Relaxed surfaces of La2Hf2O7 (Fd-3m)

Miller indices refer to the conventional cell with roughly a = 10.8 Å. A slab's termination, or an adsorbate's site, needn't be the most stable one. Unless it was free, the lattice is the bulk crystal's, which may come from another functional.

A (110) slab (12 Hf, 12 La and 42 O atoms), relaxed in r2SCAN:
66
Lattice="7.6184 0 0 0 10.7741 0 0 0 27.7541" pbc="T T F"
O 0.209 6.796 8.001
O 3.6 6.796 8.001
La 5.714 8.244 8.209
Hf 1.905 7.905 8.342
O 0.426 9.424 8.556
O 3.383 9.424 8.556
O 5.714 10.154 9.817
La 3.825 5.388 9.98
La 7.602 5.388 9.98
O 5.714 6.955 10.037
O 1.905 0.743 10.117
O 5.714 3.842 10.068
O 1.905 4.167 10.079
O 1.905 7.226 10.152
Hf 0.092 10.593 10.17
Hf 3.717 10.593 10.17
O 4.181 1.332 11.529
O 7.247 1.332 11.529
O 0.303 9.35 11.656
O 3.506 9.35 11.656
La 1.905 2.677 11.788
Hf 5.714 2.751 11.809
La 5.714 7.936 12.09
Hf 1.905 7.973 12.084
O 4.131 3.974 12.322
O 7.297 3.974 12.322
O 0.335 6.696 12.348
O 3.474 6.696 12.348
La 3.877 0.175 13.877
La 7.55 0.175 13.877
O 1.905 1.396 13.877
O 5.714 1.849 13.877
O 1.905 4.553 13.877
Hf 0.011 5.255 13.877
Hf 3.799 5.255 13.877
O 5.714 6.204 13.877
O 1.905 8.942 13.877
O 5.714 9.468 13.877
O 4.131 3.974 15.432
O 7.297 3.974 15.432
O 0.335 6.696 15.406
O 3.474 6.696 15.406
La 5.714 7.936 15.664
Hf 1.905 7.973 15.67
Hf 5.714 2.751 15.945
La 1.905 2.677 15.967
O 0.303 9.35 16.098
O 3.506 9.35 16.098
O 4.181 1.332 16.225
O 7.247 1.332 16.225
O 1.905 0.743 17.637
O 1.905 7.226 17.602
Hf 0.092 10.593 17.584
Hf 3.717 10.593 17.584
O 5.714 3.842 17.686
O 1.905 4.167 17.675
O 5.714 6.955 17.717
La 3.825 5.388 17.775
La 7.602 5.388 17.775
O 5.714 10.154 17.937
O 0.426 9.424 19.198
O 3.383 9.424 19.198
Hf 1.905 7.905 19.412
La 5.714 8.244 19.545
O 0.209 6.796 19.753
O 3.6 6.796 19.753
